Relaxed structures from a DFT study of interstitial H in amorphous In-Zn oxide (In:Zn = 1:1)

They can include metastable forms and reference structures, such as a clean host or a free molecule. Learned potentials proposed many of the starting structures, and made any amorphous part.

A periodic cell (HIn36O90Zn36, charge +1), relaxed in r2SCAN:
163
Lattice="12.7732 0 0 0 12.7732 0 0 0 12.7732" pbc="T T T"
O 10.902 9.487 0.033
O 5.104 8.84 0.233
O 2.001 0.319 0.333
O 7.194 0.935 0.436
O 8.844 5.207 0.355
Zn 3.546 11.923 0.407
Zn 6.59 11.87 0.444
O 4.174 3.083 0.525
Zn 9.654 6.934 0.538
O 0.968 7.815 0.466
Zn 1.843 9.512 0.514
In 0.164 12.02 0.663
O 11.853 4.14 1.015
Zn 0.007 2.47 1.08
O 3.143 5.88 1.089
O 8.175 8.08 1.112
In 9.223 9.957 1.1
Zn 9.08 1.055 1.23
Zn 5.742 1.978 1.161
O 6.118 5.718 1.158
Zn 12.088 8.625 1.328
O 3.136 10.419 1.563
O 4.5 0.481 1.732
O 9.286 11.996 1.69
O 12.207 0.781 1.803
O 0.38 10.293 1.795
O 9.197 2.905 1.9
O 1.661 3.273 1.866
Zn 7.708 4.399 1.914
Zn 4.703 4.614 1.915
O 11.035 7.077 1.904
In 2.672 1.428 2.09
Zn 1.943 7.037 2.063
In 4.955 9.608 2.244
Zn 12 5.394 2.438
Zn 6.94 7.065 2.355
O 6.492 11.16 2.395
O 6.176 3.234 2.627
O 5.42 7.885 3.205
O 0.879 5.918 3.307
O 9.452 9.518 3.306
Zn 5.082 12.311 3.309
O 8.157 5.937 3.418
In 1.964 10.522 3.397
O 1.805 0.006 3.526
In 8.444 11.431 3.469
O 2.243 8.319 3.568
In 10.14 3.109 3.74
In 2.004 4.198 3.791
O 3.999 4.93 3.771
In 9.972 7.118 3.755
In 12.457 0.193 3.889
O 4.057 10.732 3.904
O 3.05 2.316 4.043
O 10.88 5.022 4.092
In 5.048 2.857 4.318
O 10.577 12.107 4.327
O 11.866 2.135 4.367
O 11.72 8.163 4.402
In 4.127 6.992 4.578
In 11.051 10.077 4.733
O 0.262 10.915 4.695
O 5.029 0.676 4.852
O 8.851 2.079 4.969
In 0.785 7.425 4.97
Zn 7.771 5.837 5.392
O 8.089 11.875 5.391
In 2.715 0.786 5.513
Zn 9.643 0.442 5.664
O 1.275 3.871 5.676
O 5.885 6.365 5.698
O 9.501 6.728 5.821
Zn 4.287 10.525 5.766
O 2.522 6.62 5.928
Zn 6.359 12.595 5.952
Zn 10.903 5.351 6.13
Zn 7.635 2.862 6.182
O 5.581 3.168 6.226
O 4.278 8.618 6.165
In 12.523 2.661 6.305
O 0.663 0.807 6.439
O 2.752 11.596 6.418
Zn 0.889 10.927 6.544
O 10.074 9.838 6.64
O 5.997 10.746 6.571
O 12.564 6.287 6.706
Zn 5.986 8.024 6.797
O 0.935 8.907 6.751
Zn 8.053 10.354 6.753
O 7.722 4.625 6.964
O 10.935 3.674 7.124
O 7.081 1.187 7.175
In 1.6 5.204 7.238
In 5.468 4.98 7.263
Zn 9.552 7.99 7.266
O 3.393 1.516 7.41
O 10.25 0.187 7.481
O 7.664 8.441 7.589
In 2.829 8.457 7.603
Zn 10.752 11.106 8.001
O 3.448 4.633 8.104
In 5.354 1.804 8.178
In 12.613 7.817 8.171
O 12.714 11.24 8.214
Zn 3.067 12.265 8.251
Zn 0.172 0.485 8.363
In 8.481 0.52 8.525
O 0.896 3.535 8.501
O 5.327 6.859 8.47
Zn 5.848 10.821 8.495
O 7.832 11.295 8.476
Zn 2.683 2.778 8.689
Zn 10.533 2.929 8.85
O 1.827 6.925 8.802
O 10.675 7.523 8.847
O 4.887 12.451 8.778
Zn 7.777 4.138 8.897
O 5.818 3.77 9.024
O 2.98 9.995 9.033
O 8.725 2.496 9.346
In 7.117 7.614 9.527
O 1.726 0.011 9.593
O 11.823 1.578 9.584
In 3.753 6.076 9.622
O 8.236 5.749 9.849
O 10.392 10.791 9.919
Zn 10.128 5.949 9.979
O 6.047 9.573 9.964
In 1.049 10.785 10.036
O 0.105 8.757 10.166
O 6.167 1.467 10.281
O 3.496 2.028 10.378
In 0.084 3.643 10.41
In 8.228 10.647 10.406
O 10.852 4.198 10.541
Zn 4.792 0.208 10.633
O 8.753 12.755 10.59
O 8.656 8.586 10.702
In 10.834 0.159 10.829
In 10.781 8.895 10.77
In 4.203 9.704 10.999
In 5.108 3.232 11.112
O 3.401 7.662 11.067
Zn 1.943 1.075 11.237
In 1.327 7.347 11.179
O 4.008 4.996 11.35
O 1.065 5.316 11.336
In 7.936 1.791 11.351
O 6.36 6.971 11.403
O 12.497 11.927 11.467
O 10.866 6.837 11.662
O 2.301 10.411 11.68
Zn 7.43 5.413 11.782
H 11.654 6.347 11.946
O 4.962 11.626 11.933
O 0.966 2.628 11.989
O 6.989 3.552 11.982
O 9.985 1.684 12.246
Zn 7.026 8.615 12.346
O 7.721 10.504 12.447
In 10.19 3.718 12.701
In 2.367 4.209 12.714
In 4.671 6.745 12.662

A periodic cell (HIn36O90Zn36, charge +1), relaxed in HSE06:
163
Lattice="12.7732 0 0 0 12.7732 0 0 0 12.7732" pbc="T T T"
O 10.873 9.458 0.028
O 2.003 0.341 0.333
O 5.082 8.828 0.25
O 7.167 0.942 0.413
O 4.235 3.131 0.45
O 8.864 5.208 0.36
Zn 6.599 11.862 0.45
Zn 3.555 11.954 0.439
Zn 9.652 6.949 0.549
O 0.97 7.836 0.469
Zn 1.834 9.54 0.54
In 0.186 12.042 0.644
O 11.844 4.124 1.009
Zn 0.051 2.494 1.058
O 3.162 5.891 1.06
O 8.168 8.101 1.109
In 9.218 9.966 1.092
Zn 9.035 1.064 1.223
Zn 5.715 1.975 1.163
O 6.132 5.728 1.161
Zn 12.082 8.628 1.313
O 3.131 10.446 1.579
O 9.215 11.996 1.695
O 4.454 0.518 1.771
O 12.251 0.793 1.789
O 0.362 10.329 1.781
O 9.191 2.907 1.916
O 1.714 3.266 1.867
Zn 7.707 4.408 1.923
Zn 4.723 4.611 1.901
O 11.03 7.077 1.92
Zn 1.939 7.023 2.048
In 2.611 1.392 2.156
In 4.919 9.591 2.257
Zn 11.993 5.385 2.428
Zn 6.938 7.082 2.358
O 6.449 11.141 2.394
O 6.164 3.218 2.636
O 5.391 7.877 3.218
O 0.88 5.896 3.278
O 9.443 9.528 3.292
Zn 5.04 12.29 3.316
O 8.159 5.96 3.429
In 1.933 10.516 3.401
O 2.17 8.351 3.527
In 8.406 11.395 3.464
O 1.771 12.762 3.557
In 10.132 3.088 3.746
O 4.01 4.901 3.75
In 2.02 4.211 3.803
In 9.988 7.08 3.771
In 12.42 0.162 3.851
O 4.023 10.706 3.917
O 3.026 2.3 4.082
O 10.874 4.992 4.088
In 5.029 2.825 4.309
O 10.559 12.083 4.305
O 11.834 2.083 4.368
O 11.703 8.153 4.425
In 4.153 6.943 4.593
In 11.025 10.064 4.729
O 0.231 10.908 4.697
O 5.013 0.655 4.858
In 0.783 7.425 4.939
O 8.852 2.075 4.973
Zn 7.78 5.844 5.411
O 8.063 11.851 5.373
Zn 9.623 0.416 5.643
In 2.709 0.784 5.554
O 1.245 3.864 5.661
O 5.886 6.358 5.716
O 2.495 6.54 5.792
O 9.518 6.713 5.831
Zn 4.275 10.493 5.771
Zn 6.344 12.577 5.966
Zn 10.929 5.342 6.137
Zn 7.621 2.841 6.181
O 5.588 3.164 6.194
O 4.234 8.581 6.213
In 12.513 2.642 6.269
O 2.746 11.592 6.435
O 0.687 0.834 6.486
Zn 0.877 10.929 6.541
O 10.07 9.84 6.636
O 5.977 10.726 6.588
O 12.589 6.287 6.703
Zn 5.96 8.001 6.838
O 0.94 8.898 6.753
Zn 8.041 10.348 6.768
O 7.719 4.608 6.961
O 10.972 3.662 7.128
O 7.071 1.17 7.186
In 1.619 5.206 7.198
In 5.487 4.953 7.258
Zn 9.553 7.994 7.267
O 3.412 1.525 7.424
O 10.223 0.172 7.465
O 7.66 8.434 7.595
In 2.806 8.542 7.651
Zn 10.759 11.111 8
O 3.466 4.665 8.066
In 5.36 1.785 8.193
In 12.634 7.796 8.167
O 12.723 11.243 8.226
Zn 3.07 12.25 8.278
Zn 0.198 0.489 8.391
In 8.484 0.519 8.521
O 0.934 3.596 8.541
O 5.375 6.821 8.49
Zn 5.853 10.822 8.517
O 7.828 11.298 8.493
Zn 2.706 2.811 8.683
O 1.87 6.949 8.753
O 10.704 7.52 8.836
O 4.889 12.452 8.791
Zn 10.562 2.919 8.861
Zn 7.78 4.134 8.9
O 5.819 3.742 9.002
O 2.971 10.049 9.059
O 8.742 2.489 9.332
In 7.127 7.619 9.538
O 1.732 0.008 9.627
O 11.829 1.566 9.594
In 3.756 6.095 9.59
O 8.247 5.755 9.839
O 10.402 10.781 9.918
Zn 10.135 5.954 9.982
O 6.021 9.561 9.981
In 1.034 10.797 10.055
O 0.119 8.742 10.16
O 6.18 1.467 10.28
O 3.523 2.046 10.37
In 0.114 3.72 10.423
In 8.262 10.65 10.402
O 10.879 4.204 10.546
Zn 4.811 0.213 10.641
O 8.775 12.76 10.578
O 8.67 8.6 10.671
In 10.836 0.178 10.829
In 10.79 8.892 10.757
O 3.413 7.672 11.045
In 4.199 9.715 11.028
In 5.131 3.252 11.095
Zn 1.972 1.118 11.235
In 1.355 7.384 11.203
In 7.94 1.788 11.334
O 4.027 5.019 11.305
O 1.096 5.364 11.351
O 6.387 6.985 11.416
O 12.463 11.913 11.478
O 10.863 6.849 11.659
O 2.281 10.38 11.677
Zn 7.463 5.424 11.774
O 7.023 3.563 11.92
H 11.654 6.373 11.941
O 1.001 2.679 11.971
O 4.945 11.633 11.95
O 9.966 1.695 12.247
Zn 7.011 8.638 12.351
O 7.732 10.511 12.427
In 4.69 6.738 12.638
In 10.185 3.712 12.711
In 2.418 4.218 12.699

A periodic cell (HIn36O90Zn36, net moment 1 μB), relaxed in r2SCAN:
163
Lattice="12.7732 0 0 0 12.7732 0 0 0 12.7732" pbc="T T T"
O 1.945 0.376 0.323
O 8.943 5.318 0.343
O 5.105 8.839 0.256
Zn 9.73 7.07 0.408
Zn 6.523 11.848 0.446
Zn 3.435 11.889 0.372
O 7.175 0.902 0.472
O 4.307 3.067 0.488
O 0.935 7.745 0.478
Zn 1.79 9.456 0.469
In 0.15 12.06 0.727
Zn 0.059 2.488 1.024
O 11.828 4.099 1.051
O 3.216 5.853 1.129
O 8.161 8.069 1.138
In 9.212 9.934 1.094
Zn 9.05 1.03 1.238
Zn 5.725 1.896 1.25
O 6.18 5.69 1.197
Zn 12.088 8.539 1.393
O 3.057 10.38 1.569
O 9.32 11.961 1.673
O 4.426 0.437 1.76
O 0.285 10.246 1.754
O 12.268 0.833 1.883
O 9.137 2.924 1.883
O 1.732 3.253 1.863
Zn 7.682 4.406 1.884
Zn 4.754 4.601 1.946
O 11.001 7.012 1.914
Zn 1.949 6.977 2.067
In 2.598 1.353 2.172
In 4.893 9.586 2.258
Zn 11.98 5.353 2.449
Zn 6.948 7.079 2.378
O 6.444 11.144 2.401
O 6.162 3.184 2.676
O 5.383 7.858 3.217
O 0.859 5.872 3.294
O 9.423 9.512 3.275
Zn 5.027 12.276 3.338
In 1.894 10.462 3.399
In 8.405 11.41 3.44
O 8.122 5.912 3.453
O 2.168 8.297 3.56
O 1.759 12.71 3.571
In 10.074 3.11 3.741
In 2.001 4.192 3.836
O 4.019 4.859 3.782
In 9.954 7.047 3.76
O 4.002 10.688 3.916
In 12.428 0.199 3.988
O 2.995 2.275 4.09
O 10.854 4.993 4.124
O 10.533 12.091 4.297
In 5.001 2.837 4.356
O 11.689 8.136 4.38
O 11.74 2.106 4.456
In 4.118 6.933 4.593
In 11.003 10.054 4.703
O 0.215 10.866 4.719
O 4.957 0.65 4.877
O 8.75 2.086 4.94
In 0.743 7.382 5.003
O 7.997 11.884 5.341
Zn 7.727 5.833 5.423
Zn 9.568 0.446 5.601
In 2.667 0.763 5.578
O 1.251 3.775 5.702
O 5.841 6.342 5.754
O 2.475 6.43 5.769
O 9.47 6.71 5.83
Zn 4.215 10.48 5.779
Zn 6.297 12.598 5.977
Zn 7.572 2.851 6.206
Zn 10.851 5.316 6.182
O 4.17 8.568 6.217
O 5.525 3.161 6.27
O 0.599 0.784 6.405
In 12.452 2.656 6.373
O 2.693 11.554 6.468
O 9.966 9.887 6.564
Zn 0.843 10.805 6.569
O 5.912 10.75 6.588
O 12.551 6.202 6.695
Zn 7.968 10.372 6.731
O 0.875 8.8 6.815
Zn 5.878 7.986 6.877
O 7.699 4.615 6.982
O 7.036 1.176 7.2
O 10.871 3.659 7.214
In 1.623 5.147 7.229
Zn 9.479 8.048 7.2
O 10.195 0.149 7.385
In 5.444 4.964 7.35
O 3.341 1.492 7.469
O 7.58 8.448 7.578
In 2.77 8.539 7.707
Zn 10.723 11.094 7.941
In 5.319 1.797 8.226
O 3.44 4.576 8.178
O 12.679 11.208 8.217
Zn 0.116 0.43 8.332
In 12.577 7.583 8.306
Zn 3.018 12.229 8.314
In 8.498 0.521 8.505
O 0.844 3.522 8.542
Zn 5.786 10.844 8.513
O 7.766 11.317 8.451
O 5.298 6.816 8.561
O 1.912 6.917 8.727
Zn 2.618 2.75 8.761
O 10.554 7.752 8.771
O 4.839 12.474 8.841
Zn 7.863 4.152 8.907
Zn 10.587 2.883 8.983
O 5.896 3.729 9.051
O 2.954 10.081 9.094
O 8.721 2.466 9.355
O 11.721 1.389 9.533
In 7.12 7.601 9.528
O 1.652 0.023 9.643
In 3.637 6.02 9.74
O 8.4 5.771 9.841
O 10.319 10.844 9.871
O 12.292 6.188 10.04
O 6.001 9.587 9.978
Zn 10.318 5.97 10.053
In 0.983 10.805 10.104
O 0.087 8.849 10.219
O 6.147 1.449 10.37
O 3.499 2.059 10.44
In 0.123 4.085 10.441
In 8.128 10.671 10.388
In 10.724 8.942 10.601
O 8.693 12.735 10.584
Zn 4.7 0.25 10.697
O 10.795 4.051 10.669
O 8.608 8.643 10.677
In 10.788 0.097 10.854
In 4.156 9.687 11.028
In 5.232 3.231 11.149
O 3.3 7.686 11.132
Zn 1.843 1.192 11.21
O 1.738 5.244 11.166
In 1.14 7.238 11.181
In 7.96 1.758 11.368
O 4.346 5.053 11.404
O 6.448 6.995 11.439
H 10.432 6.763 11.64
O 12.339 11.743 11.594
O 2.293 10.504 11.74
Zn 7.531 5.44 11.75
O 0.903 2.749 11.942
O 7.165 3.574 12.003
O 4.924 11.627 11.963
O 9.98 1.607 12.302
Zn 7.033 8.633 12.366
O 7.715 10.515 12.462
In 10.173 3.68 12.72
In 2.538 4.119 12.742
In 4.711 6.752 12.668
O 10.707 8.973 12.758

A periodic cell (HIn36O90Zn36, net moment 1 μB), relaxed in HSE06:
163
Lattice="12.7732 0 0 0 12.7732 0 0 0 12.7732" pbc="T T T"
O 10.645 9.018 0.05
O 1.982 0.337 0.333
O 5.042 8.807 0.26
O 7.158 0.946 0.434
O 4.307 3.107 0.429
Zn 3.49 11.886 0.416
O 0.945 7.777 0.506
Zn 1.794 9.487 0.493
Zn 6.559 11.864 0.451
Zn 9.599 7.185 0.58
In 0.182 12.05 0.677
Zn 0.052 2.494 1.029
O 11.823 4.111 0.993
O 3.203 5.838 1.083
In 9.177 10.008 1.12
Zn 9.011 1.12 1.216
Zn 5.67 1.895 1.213
O 6.229 5.624 1.215
O 8.041 8.163 1.202
Zn 12.067 8.56 1.376
O 3.07 10.389 1.585
O 0.287 10.275 1.742
O 9.222 12.044 1.7
O 4.4 0.464 1.785
O 12.258 0.807 1.819
O 1.74 3.244 1.843
O 9.108 3.084 1.863
Zn 4.712 4.58 1.914
O 10.979 7.007 1.944
Zn 1.953 6.979 2.051
In 2.558 1.337 2.184
Zn 7.543 4.329 2.16
In 4.887 9.574 2.265
Zn 11.973 5.341 2.429
Zn 6.901 7.069 2.401
O 6.425 11.137 2.398
O 6.081 3.107 2.722
O 5.325 7.834 3.213
O 0.856 5.868 3.261
O 9.418 9.567 3.28
Zn 5.003 12.263 3.338
In 1.884 10.465 3.394
O 8.117 5.906 3.462
O 2.132 8.316 3.531
In 8.385 11.433 3.472
O 1.73 12.699 3.559
In 10.084 3.095 3.741
In 1.987 4.189 3.799
O 3.994 4.846 3.765
In 9.979 7.009 3.81
In 12.386 0.154 3.887
O 3.991 10.671 3.922
O 2.942 2.256 4.108
O 10.855 4.974 4.109
O 10.516 12.081 4.321
O 11.764 2.075 4.376
In 4.927 2.798 4.387
O 11.671 8.137 4.409
In 4.117 6.905 4.612
In 10.976 10.048 4.735
O 0.183 10.876 4.69
O 4.944 0.621 4.892
O 8.761 2.052 4.901
In 0.751 7.394 4.94
O 8.007 11.844 5.387
Zn 7.732 5.831 5.452
Zn 9.57 0.424 5.64
In 2.664 0.733 5.578
O 1.198 3.848 5.65
O 5.838 6.333 5.756
O 2.453 6.456 5.752
Zn 4.229 10.455 5.779
O 9.476 6.693 5.856
Zn 6.288 12.553 5.995
Zn 7.554 2.806 6.162
Zn 10.881 5.314 6.185
O 4.169 8.546 6.223
In 12.481 2.627 6.278
O 5.511 3.147 6.261
O 0.634 0.796 6.441
Zn 0.841 10.891 6.532
O 2.712 11.554 6.464
O 10.019 9.824 6.638
O 5.918 10.71 6.623
O 12.545 6.266 6.691
O 0.929 8.87 6.73
Zn 7.991 10.333 6.775
O 7.678 4.561 6.938
Zn 5.885 7.978 6.881
O 10.902 3.611 7.109
O 7.035 1.153 7.199
In 1.581 5.177 7.198
In 5.435 4.951 7.331
Zn 9.498 7.977 7.301
O 10.184 0.155 7.447
O 3.371 1.482 7.447
O 7.598 8.427 7.593
In 2.772 8.535 7.699
Zn 10.738 11.097 7.99
O 3.414 4.63 8.122
In 12.59 7.794 8.145
In 5.326 1.777 8.217
O 12.698 11.239 8.21
Zn 3.058 12.222 8.304
Zn 0.175 0.465 8.366
In 8.466 0.504 8.526
O 0.878 3.515 8.481
O 5.262 6.814 8.546
O 7.791 11.286 8.509
Zn 5.816 10.812 8.555
Zn 2.677 2.783 8.701
O 1.798 6.922 8.707
O 10.666 7.538 8.834
O 4.875 12.46 8.836
Zn 10.569 2.891 8.872
Zn 7.809 4.121 8.866
O 5.84 3.712 9.023
O 2.975 10.056 9.082
O 8.733 2.465 9.329
In 7.074 7.609 9.541
O 1.702 0.003 9.64
O 11.811 1.501 9.585
O 8.242 5.791 9.709
In 3.596 6.058 9.675
O 10.383 10.752 9.916
O 5.983 9.537 10.009
O 0.143 8.831 10.089
In 1.008 10.8 10.073
Zn 10.115 5.924 10.168
O 6.18 1.465 10.345
O 3.531 2.075 10.398
In 0.149 3.721 10.404
In 8.264 10.628 10.405
O 10.914 4.129 10.494
O 8.775 12.745 10.591
Zn 4.796 0.218 10.689
O 8.654 8.573 10.67
In 10.791 8.835 10.68
In 10.835 0.158 10.846
In 4.138 9.665 11.031
In 5.227 3.258 11.119
O 1.443 5.234 11.134
O 3.263 7.654 11.105
Zn 1.981 1.117 11.233
In 1.122 7.279 11.218
In 7.97 1.781 11.341
O 4.191 5.034 11.346
O 11.685 6.803 11.256
O 6.401 7.001 11.462
O 12.377 11.797 11.542
Zn 7.519 5.463 11.706
O 2.284 10.465 11.716
O 7.175 3.607 11.934
O 0.986 2.655 11.969
O 4.938 11.615 11.975
H 11.57 6.361 12.104
O 9.971 1.712 12.286
O 9.351 5.618 12.352
Zn 6.972 8.669 12.368
O 7.727 10.525 12.432
In 4.687 6.723 12.64
In 10.156 3.766 12.666
In 2.502 4.145 12.669

A periodic cell (HIn36O90Zn36, charge -1), relaxed in r2SCAN:
163
Lattice="12.7732 0 0 0 12.7732 0 0 0 12.7732" pbc="T T T"
O 5.111 8.835 0.25
O 1.934 0.369 0.34
O 8.882 5.2 0.419
Zn 9.7 6.94 0.415
Zn 6.51 11.847 0.444
Zn 3.423 11.887 0.363
O 7.164 0.897 0.463
O 4.285 3.064 0.503
O 0.926 7.744 0.462
Zn 1.802 9.445 0.466
In 0.125 12.031 0.725
Zn 0.051 2.471 1.029
O 11.815 4.083 1.087
O 3.196 5.852 1.124
O 8.195 8.057 1.105
In 9.223 9.932 1.079
Zn 5.723 1.904 1.233
O 6.151 5.709 1.195
Zn 9.038 1.007 1.254
Zn 12.065 8.578 1.315
O 3.075 10.373 1.561
O 9.288 11.952 1.701
O 4.43 0.438 1.757
O 0.336 10.253 1.78
O 12.26 0.813 1.887
O 9.153 2.86 1.919
O 1.718 3.248 1.87
Zn 7.69 4.391 1.904
Zn 4.747 4.602 1.936
O 10.993 7.049 1.883
Zn 1.931 6.98 2.056
In 2.601 1.353 2.168
In 4.898 9.578 2.251
Zn 11.965 5.38 2.445
Zn 6.955 7.079 2.354
O 6.433 11.137 2.405
O 6.173 3.186 2.667
O 5.407 7.868 3.229
O 0.85 5.874 3.289
O 9.411 9.485 3.294
Zn 5.019 12.273 3.334
In 1.902 10.46 3.394
In 8.385 11.377 3.448
O 8.119 5.933 3.457
O 2.185 8.288 3.559
O 1.771 12.715 3.582
In 10.102 3.097 3.748
In 9.943 7.08 3.748
In 2 4.198 3.837
O 4.021 4.858 3.773
O 4.002 10.683 3.916
In 12.436 0.195 3.993
O 3.004 2.279 4.086
O 10.841 5.006 4.113
In 5.008 2.837 4.346
O 10.543 12.083 4.3
O 11.693 8.136 4.378
O 11.773 2.11 4.467
In 4.12 6.936 4.582
In 11.005 10.05 4.711
O 0.221 10.862 4.72
O 4.965 0.647 4.872
O 8.78 2.084 4.964
In 0.745 7.381 5.002
O 8.002 11.87 5.347
Zn 7.731 5.845 5.426
Zn 9.575 0.428 5.604
In 2.669 0.761 5.571
O 1.259 3.775 5.703
O 2.477 6.41 5.745
O 5.836 6.339 5.751
O 9.474 6.724 5.829
Zn 4.22 10.474 5.777
Zn 6.302 12.59 5.974
Zn 7.594 2.859 6.213
Zn 10.852 5.323 6.169
O 4.169 8.563 6.219
O 5.542 3.158 6.255
O 0.606 0.78 6.409
In 12.466 2.658 6.398
O 2.694 11.547 6.459
O 9.969 9.879 6.57
O 5.916 10.745 6.586
Zn 0.84 10.803 6.569
O 12.556 6.205 6.682
Zn 7.974 10.359 6.74
O 0.871 8.795 6.815
Zn 5.875 7.975 6.888
O 7.701 4.624 6.984
O 7.048 1.17 7.188
O 10.875 3.67 7.212
In 1.626 5.152 7.231
Zn 9.487 8.039 7.225
In 5.444 4.955 7.343
O 10.2 0.12 7.388
O 3.354 1.493 7.455
O 7.579 8.441 7.58
In 2.765 8.551 7.707
Zn 10.719 11.063 7.972
In 5.331 1.784 8.212
O 3.44 4.564 8.176
O 12.679 11.205 8.215
Zn 0.101 0.427 8.334
In 12.564 7.57 8.317
Zn 3.017 12.221 8.302
In 8.508 0.524 8.499
O 0.847 3.499 8.522
Zn 5.792 10.834 8.515
O 7.771 11.316 8.453
O 5.309 6.801 8.56
O 1.944 6.915 8.705
Zn 2.621 2.732 8.759
O 10.551 7.792 8.801
O 4.838 12.463 8.823
Zn 7.856 4.172 8.922
Zn 10.573 2.923 8.994
O 5.888 3.714 9.036
O 2.95 10.089 9.092
O 8.714 2.473 9.351
O 11.7 1.409 9.511
In 7.134 7.582 9.536
O 1.658 0.026 9.616
In 3.644 6.018 9.735
O 8.392 5.772 9.866
O 10.339 10.84 9.904
O 12.34 6.156 9.965
O 5.985 9.573 9.969
Zn 10.334 6 10.131
In 0.982 10.804 10.099
O 0.093 8.847 10.226
O 6.136 1.431 10.348
In 0.122 4.09 10.419
In 8.14 10.68 10.394
O 3.475 2.041 10.451
O 8.69 12.743 10.573
Zn 4.679 0.244 10.68
O 10.795 4.063 10.709
O 8.584 8.664 10.69
In 10.72 8.924 10.69
In 10.786 0.103 10.844
In 4.155 9.68 11.03
In 5.205 3.216 11.126
O 3.292 7.681 11.13
Zn 1.793 1.165 11.215
O 1.744 5.224 11.172
In 1.122 7.212 11.16
In 7.944 1.757 11.363
O 4.347 5.046 11.397
O 6.445 6.984 11.444
O 12.443 11.899 11.54
H 10.47 6.975 11.68
O 2.294 10.503 11.739
Zn 7.522 5.418 11.773
O 0.879 2.74 11.942
O 7.111 3.551 11.981
O 4.914 11.629 11.954
O 9.964 1.584 12.303
Zn 7.046 8.63 12.346
O 7.7 10.523 12.465
In 10.17 3.644 12.746
In 2.521 4.109 12.748
In 4.703 6.748 12.663
O 10.875 9.405 12.767

A periodic cell (HIn36O90Zn36, charge -1), relaxed in HSE06:
163
Lattice="12.7732 0 0 0 12.7732 0 0 0 12.7732" pbc="T T T"
O 1.94 0.377 0.343
O 5.095 8.815 0.264
O 7.135 0.906 0.443
O 4.312 3.097 0.449
O 8.9 5.195 0.399
Zn 9.688 6.951 0.44
Zn 6.516 11.84 0.446
Zn 3.427 11.894 0.383
O 0.935 7.754 0.456
Zn 1.801 9.459 0.474
In 0.151 12.036 0.701
Zn 0.08 2.477 1.018
O 11.787 4.041 1.124
O 3.219 5.857 1.116
O 8.184 8.079 1.106
In 9.217 9.942 1.072
Zn 8.995 1.018 1.243
Zn 5.692 1.905 1.229
O 6.162 5.71 1.203
Zn 12.066 8.573 1.291
O 3.073 10.38 1.574
O 9.219 11.954 1.706
O 4.394 0.462 1.782
O 0.331 10.273 1.762
O 12.291 0.801 1.868
O 9.136 2.866 1.931
O 1.749 3.239 1.879
Zn 7.686 4.391 1.888
Zn 4.755 4.607 1.938
O 10.994 7.045 1.899
Zn 1.928 6.969 2.049
In 2.561 1.332 2.207
In 4.873 9.559 2.26
Zn 11.961 5.371 2.446
Zn 6.951 7.089 2.362
O 6.396 11.116 2.404
O 6.144 3.173 2.672
O 5.378 7.859 3.24
O 0.853 5.857 3.276
O 9.405 9.5 3.282
Zn 4.977 12.252 3.335
In 1.879 10.453 3.391
In 8.346 11.344 3.442
O 8.129 5.962 3.466
O 2.124 8.305 3.54
O 1.747 12.704 3.601
In 10.105 3.079 3.74
In 2.007 4.205 3.85
O 4.018 4.842 3.776
In 9.962 7.05 3.766
In 12.411 0.169 3.948
O 3.973 10.659 3.923
O 2.981 2.268 4.116
O 10.836 4.98 4.118
In 4.986 2.81 4.341
O 10.538 12.068 4.283
O 11.677 8.132 4.401
O 11.765 2.074 4.451
In 4.138 6.904 4.605
In 10.985 10.045 4.706
O 0.2 10.856 4.715
O 4.953 0.632 4.871
O 8.797 2.087 4.967
In 0.743 7.386 4.991
O 7.984 11.855 5.327
Zn 7.742 5.855 5.439
Zn 9.562 0.406 5.585
In 2.662 0.758 5.598
O 1.233 3.794 5.697
O 2.461 6.384 5.688
O 5.839 6.334 5.764
O 9.491 6.715 5.842
Zn 4.212 10.454 5.781
Zn 6.294 12.582 5.98
Zn 7.587 2.843 6.204
O 5.553 3.156 6.225
Zn 10.876 5.318 6.178
O 4.149 8.544 6.253
In 12.463 2.647 6.356
O 0.628 0.81 6.451
O 2.69 11.55 6.47
O 9.967 9.885 6.565
O 5.904 10.738 6.596
Zn 0.83 10.807 6.564
O 12.575 6.218 6.685
O 0.869 8.794 6.818
Zn 7.967 10.361 6.753
Zn 5.863 7.959 6.918
O 7.7 4.61 6.976
O 7.042 1.16 7.196
O 10.917 3.661 7.216
In 1.632 5.16 7.219
Zn 9.493 8.047 7.229
In 5.462 4.933 7.333
O 10.17 0.111 7.379
O 3.377 1.504 7.458
O 7.581 8.439 7.588
In 2.741 8.591 7.723
Zn 10.724 11.074 7.973
O 3.456 4.6 8.147
In 5.339 1.77 8.222
O 12.685 11.209 8.222
In 12.578 7.565 8.322
Zn 3.019 12.22 8.317
Zn 0.125 0.43 8.357
In 8.507 0.526 8.499
Zn 5.796 10.836 8.529
O 7.766 11.321 8.468
O 0.883 3.544 8.555
O 5.357 6.774 8.567
Zn 2.648 2.764 8.748
O 1.968 6.925 8.685
O 10.577 7.8 8.798
O 4.839 12.465 8.831
Zn 7.861 4.167 8.914
Zn 10.598 2.914 9.003
O 5.888 3.695 9.014
O 2.942 10.102 9.105
O 8.729 2.47 9.342
O 11.691 1.385 9.517
In 7.15 7.585 9.544
O 1.667 0.02 9.642
In 3.67 6.049 9.704
O 8.406 5.774 9.852
O 10.338 10.838 9.909
O 12.367 6.179 9.971
O 5.968 9.566 9.982
Zn 10.351 6.006 10.146
In 0.979 10.81 10.109
O 0.102 8.854 10.231
O 6.141 1.441 10.342
O 3.494 2.052 10.441
In 0.154 4.13 10.431
In 8.16 10.682 10.39
O 8.697 12.748 10.567
Zn 4.701 0.246 10.684
O 10.835 4.069 10.716
O 8.592 8.674 10.671
In 10.726 8.926 10.681
In 10.779 0.104 10.845
In 4.15 9.684 11.04
In 5.211 3.234 11.108
O 3.302 7.689 11.111
Zn 1.824 1.192 11.218
O 1.735 5.253 11.231
In 1.142 7.231 11.161
In 7.938 1.758 11.349
O 4.354 5.067 11.35
O 6.462 6.989 11.447
O 12.414 11.882 11.545
Zn 7.55 5.42 11.747
H 10.479 6.995 11.675
O 2.293 10.5 11.738
O 0.904 2.764 11.942
O 7.12 3.558 11.935
O 4.904 11.632 11.965
O 9.941 1.596 12.299
Zn 7.032 8.643 12.347
O 7.707 10.528 12.449
In 4.717 6.734 12.644
In 10.177 3.641 12.739
In 2.538 4.115 12.756
O 10.846 9.378 12.765
